Relaxed structures: amorphous SiO2/HfO2 with an oxide layer of 75% C and 25% Cs

Each slab has the added oxide between SiO2 below and HfO2 above. Learned potentials melted, quenched and relaxed it. DFT then relaxed only its middle, for up to 12 steps.

A slab (C6Cs2Hf24O109Si24), relaxed in r2SCAN:
165
Lattice="10.5 0 0 0 10.5 0 0 0 30" pbc="T T F"
O 4.651 5.591 5.125
O 7.371 4.934 5.153
O 6.246 7.569 5.34
O 1.428 1.684 5.4
O 9.384 2.866 5.395
O 2.756 3.813 5.361
Si 6.162 5.963 5.642
O 9.777 0.232 5.664
O 4.251 1.66 5.827
Si 3.29 5.213 5.944
Si 10.389 1.69 5.968
Si 2.782 2.344 6.049
O 6.855 2.518 6.005
Si 8.045 3.649 5.981
O 2.093 6.323 5.956
O 6.211 10.37 5.966
O 8.3 8.687 6.113
O 0.492 8.458 6.303
Si 6.706 8.83 6.286
Si 5.757 1.38 6.44
Si 9.676 9.382 6.548
Si 1.117 7.121 6.994
O 6.214 5.723 7.247
O 8.59 4.231 7.421
O 3.717 4.89 7.474
O 10.267 6.33 7.48
O 10.495 1.789 7.6
O 2.528 2.356 7.668
O 6.161 8.542 7.782
O 5.701 1.542 8.053
O 9.468 9.701 8.119
Si 9.78 4.975 8.246
O 0.676 4.146 8.285
Si 5.046 5.304 8.279
O 2.06 7.514 8.266
Si 1.121 2.605 8.442
O 4.658 6.668 9.043
O 5.564 4.063 9.138
Si 5.421 8.092 9.125
Si 5.596 2.466 9.398
O 4.446 9.342 9.529
Si 9.788 9.727 9.664
O 9.327 5.241 9.806
Si 1.647 7.827 9.833
O 0.827 9.249 9.834
O 1.47 2.028 9.899
O 9.239 0.67 10.191
O 4.23 2.158 10.215
O 6.972 2.237 10.252
O 0.948 6.497 10.412
O 6.391 7.827 10.393
O 8.985 8.575 10.472
Si 7.822 1.05 10.93
Si 2.784 1.815 10.862
O 6.816 10.302 10.913
O 2.782 8.107 10.955
Si 3.744 9.401 11.007
Si 10.251 5.662 11.112
O 2.921 0.252 11.288
Si 6.413 8.901 11.597
O 0.203 4.312 11.9
O 2.425 2.764 12.115
Si 9.063 8.308 12.066
O 4.897 9.139 12.144
O 9.589 6.76 12.188
O 8.218 1.28 12.481
O 7.284 4.605 12.633
O 7.532 8.4 12.667
O 9.868 9.6 12.716
Si 1.009 3.187 12.845
O 0.197 1.748 12.988
Si 9.523 0.667 13.244
C 7.832 4.796 13.639
O 4.498 4.52 13.813
C 4.586 5.677 13.941
O 4.703 6.832 14.035
O 1.688 7.88 13.981
O 1.328 3.827 14.249
C 2.255 8.877 14.159
O 2.814 9.879 14.333
O 8.366 5.009 14.647
O 9.131 0.342 14.794
O 7.904 2.113 15.413
C 8.182 0.941 15.604
Cs 5.027 2.08 15.77
Cs 9.409 7.768 15.847
O 1.875 1.843 16.231
Hf 1.698 4.038 16.243
O 7.672 0.126 16.437
O 3.418 4.866 16.576
O 0.269 5.205 16.74
O 3.169 8.323 16.738
C 4.253 8.692 16.834
O 0.77 10.479 16.82
O 5.343 9.076 16.88
C 1.525 0.984 17.079
O 1.751 3.699 18.302
O 1.859 1.059 18.355
O 5.621 1.123 18.44
O 5.516 3.893 18.412
O 5.402 6.436 18.508
O 8.801 6.453 18.492
O 8.958 9.212 18.497
O 8.994 1.265 18.568
O 8.819 3.981 18.57
Hf 3.747 5.108 18.575
O 1.948 6.303 18.637
Hf 7.272 0.087 18.671
Hf 0.102 5.108 18.777
Hf 0.015 10.432 18.857
Hf 7.122 5.054 18.982
O 3.642 8.735 19.655
O 6.878 8.904 19.764
O 0.43 8.842 19.946
Hf 5.341 2.392 19.967
Hf 2.005 2.477 20.043
O 3.633 3.686 20.039
Hf 8.886 7.743 19.959
Hf 8.919 2.616 20.095
Hf 2.055 7.627 20.09
Hf 5.285 7.717 20.069
O 0.211 3.641 20.273
O 7.104 3.643 20.394
O 0.228 1.1 20.492
O 7.247 1.093 20.473
O 3.635 1.252 20.544
O 3.711 6.313 20.547
O 0.052 6.399 20.47
O 7.184 6.419 20.521
O 1.921 2.289 22.17
O 5.415 2.287 22.164
O 8.924 2.29 22.162
O 1.921 7.537 22.166
O 5.419 7.538 22.166
O 8.922 7.541 22.163
O 1.919 5.015 22.36
O 5.416 5.016 22.355
O 8.918 5.018 22.356
O 1.922 10.264 22.358
O 5.417 10.266 22.362
O 8.921 10.27 22.358
Hf 7.169 0.883 22.649
Hf 0.168 6.135 22.649
Hf 7.168 6.135 22.649
Hf 0.172 0.886 22.651
Hf 3.669 0.884 22.655
Hf 3.668 6.136 22.651
Hf 5.417 3.55 23.745
Hf 8.919 3.549 23.744
Hf 1.919 8.8 23.749
Hf 5.419 8.799 23.75
Hf 8.92 8.802 23.746
Hf 1.919 3.551 23.751
O 0.169 2.26 24.121
O 3.67 2.261 24.124
O 7.17 2.26 24.115
O 0.17 7.512 24.118
O 3.669 7.51 24.121
O 7.17 7.511 24.118
O 0.167 4.701 24.175
O 3.669 4.702 24.177
O 7.166 4.7 24.171
O 0.17 9.953 24.175
O 3.668 9.951 24.182
O 7.169 9.951 24.175

A slab (C6Cs2Hf24O109Si24), relaxed in r2SCAN:
165
Lattice="10.5 0 0 0 10.5 0 0 0 31" pbc="T T F"
O 0.847 8.879 5.408
O 0.932 1.259 5.624
O 0.265 6.257 5.735
O 2.784 7.264 5.751
Si 1.23 7.497 6.178
O 1.045 3.868 6.329
Si 0.783 10.255 6.259
O 8.918 4.305 6.397
O 5.348 8.243 6.361
O 4.71 5.647 6.488
Si 10.377 4.962 6.642
Si 4.135 7.156 6.607
Si 1.398 2.364 6.753
O 9.794 10.191 6.856
O 8.168 1.87 6.979
O 4.761 0.127 7.145
O 2.973 2.084 7.054
O 6.418 3.913 7.175
O 2.071 10.156 7.278
Si 7.937 3.423 7.352
Si 5.804 9.42 7.429
O 7.31 9.97 7.36
Si 8.584 0.428 7.603
Si 3.33 0.616 7.684
Si 5.347 4.935 7.804
O 1.03 7.616 7.808
O 0.608 2.029 8.134
O 10.328 5.417 8.204
O 3.703 7.353 8.166
O 4.253 4.157 8.713
O 5.888 6.121 8.826
O 8.192 3.64 8.926
O 5.713 8.797 8.932
Si 0.256 6.779 8.973
O 9.165 0.664 9.124
Si 4.938 7.411 9.223
O 3.46 0.611 9.291
Si 0.011 1.5 9.545
O 9.537 7.736 9.503
Si 4.035 3.671 10.231
O 2.617 2.888 10.346
O 1.048 6.256 10.308
O 1.138 0.717 10.44
O 10.131 2.789 10.43
Si 8.651 3.428 10.441
Si 2.67 1.267 10.543
O 5.173 2.564 10.585
O 4.272 7.436 10.676
Si 9.023 8.082 11.005
O 8.637 4.829 11.24
O 7.588 7.293 11.231
O 7.752 2.406 11.312
O 4.075 4.88 11.299
O 8.595 9.61 11.362
O 6.087 0.127 11.623
Si 5.186 1.478 11.808
O 3.603 0.996 11.872
Si 3.984 6.388 11.871
Si 0.862 6.459 11.934
O 10.294 7.719 11.993
O 2.439 6.595 12.443
Si 7.416 10.057 12.39
Si 6.891 7.165 12.708
Si 8.911 4.97 12.848
O 5.332 6.638 12.812
Si 7.534 2.313 12.939
O 0.026 5.35 12.851
O 5.886 2.28 13.066
O 7.976 0.776 13.335
O 6.987 8.717 13.266
O 8.434 3.545 13.528
O 7.908 6.121 13.459
O 2.767 9.197 14.281
C 2.694 10.286 14.697
O 2.616 0.879 15.085
O 1.729 6.75 15.934
C 0.982 7.637 15.937
O 0.26 8.543 15.916
O 0.474 3.654 16.146
O 6.928 2.507 16.173
Cs 6.976 9.807 16.265
C 1.175 3.992 16.977
Cs 5.099 5.683 17.086
O 4.106 9.086 17.182
C 7.193 2.539 17.393
O 9.679 6.017 17.369
O 1.951 4.314 17.79
O 7.26 3.701 18.029
O 7.979 7.348 18.03
O 7.4 1.412 18.059
C 8.894 6.431 18.19
C 3.642 9.6 18.201
O 3.047 0.242 18.256
O 3.729 8.947 19.385
O 8.867 5.947 19.483
O 3.412 2.632 19.844
O 3.504 5.98 19.804
O 6.266 9.528 19.81
O 8.767 9.577 19.773
O 0.933 2.565 19.857
O 6.327 6.022 19.902
O 1.014 6.059 19.924
O 6.169 2.502 20.043
O 8.704 2.533 19.95
O 1.185 9.491 19.951
Hf 7.543 0.821 20.115
Hf 2.168 0.942 20.062
Hf 7.434 4.153 20.099
Hf 7.514 7.884 20.082
Hf 2.28 4.304 20.247
Hf 2.252 7.679 20.295
O 3.697 0.612 21.323
Hf 10.132 9.555 21.328
Hf 4.784 2.5 21.402
Hf 10.074 2.539 21.391
Hf 4.903 6.004 21.365
Hf 10.113 6.015 21.38
Hf 4.945 9.488 21.358
O 8.928 4.391 21.542
O 8.977 7.722 21.467
O 8.976 0.753 21.633
O 3.711 7.801 21.644
O 3.689 4.302 21.694
O 6.215 0.7 21.83
O 0.986 0.812 21.797
O 0.978 4.279 21.838
O 6.201 4.278 21.826
O 6.255 7.797 21.791
O 0.975 7.754 21.873
O 5.079 2.527 23.501
O 10.326 2.525 23.498
O 5.074 6.019 23.504
O 10.323 6.019 23.505
O 5.077 9.518 23.505
O 10.325 9.515 23.503
O 2.351 2.521 23.698
O 7.603 2.52 23.694
O 2.349 6.02 23.707
O 7.6 6.019 23.701
O 2.351 9.518 23.701
O 7.601 9.519 23.698
Hf 1.239 0.77 23.985
Hf 6.489 0.77 23.987
Hf 1.236 4.269 23.991
Hf 6.485 4.269 23.986
Hf 1.236 7.769 23.994
Hf 6.486 7.767 23.988
Hf 3.823 2.52 25.085
Hf 9.073 2.52 25.082
Hf 3.822 6.018 25.09
Hf 9.071 6.018 25.088
Hf 3.822 9.518 25.089
Hf 9.071 9.518 25.086
O 2.676 0.77 25.512
O 5.116 0.772 25.457
O 7.926 0.771 25.511
O 10.365 0.772 25.452
O 2.674 4.268 25.517
O 5.114 4.269 25.46
O 7.924 4.268 25.511
O 10.365 4.268 25.462
O 2.673 7.771 25.521
O 5.114 7.769 25.458
O 7.923 7.77 25.514
O 10.363 7.769 25.464
